Relaxed surfaces of ScAg (Pm-3m)

Miller indices refer to the conventional cell with roughly a = 3.4 Å. A slab's termination, or an adsorbate's site, needn't be the most stable one. Unless it was free, the lattice is the bulk crystal's, which may come from another functional.

A (100) slab (3 Ag and 3 Sc atoms), relaxed in RPBE with the first 3 atoms held:
6
Lattice="3.4787 0 0 0 3.4787 0 0 0 23.5968" pbc="T T F"
Sc 0 0 6.309
Ag 1.739 1.739 7.883
Sc 0 0 9.679
Ag 1.739 1.739 11.395
Sc 0 0 13.162
Ag 1.739 1.739 14.864

A (100) slab with S added as an adsorbate (12 Ag, 1 S and 12 Sc atoms), relaxed in RPBE with the first 12 atoms held:
25
Lattice="6.9574 0 0 0 6.9574 0 0 0 23.5968" pbc="T T F"
Ag 1.739 1.739 6.216
Ag 5.218 1.739 6.216
Ag 1.739 5.218 6.216
Ag 5.218 5.218 6.216
Sc 0 0 7.919
Sc 3.479 0 7.919
Sc 0 3.479 7.919
Sc 3.479 3.479 7.919
Ag 1.739 1.739 9.679
Ag 5.218 1.739 9.679
Ag 1.739 5.218 9.679
Ag 5.218 5.218 9.679
Sc 0.024 3.503 11.42
Sc 3.455 3.503 11.42
Sc 0.024 6.933 11.42
Sc 3.455 6.933 11.42
Ag 5.218 1.739 12.859
Ag 1.739 1.739 13.261
Ag 1.739 5.218 13.336
Ag 5.218 5.218 13.261
Sc 3.52 0.042 14.848
Sc 6.916 0.042 14.848
Sc 3.52 3.437 14.848
Sc 6.916 3.437 14.848
S 5.218 1.739 15.977
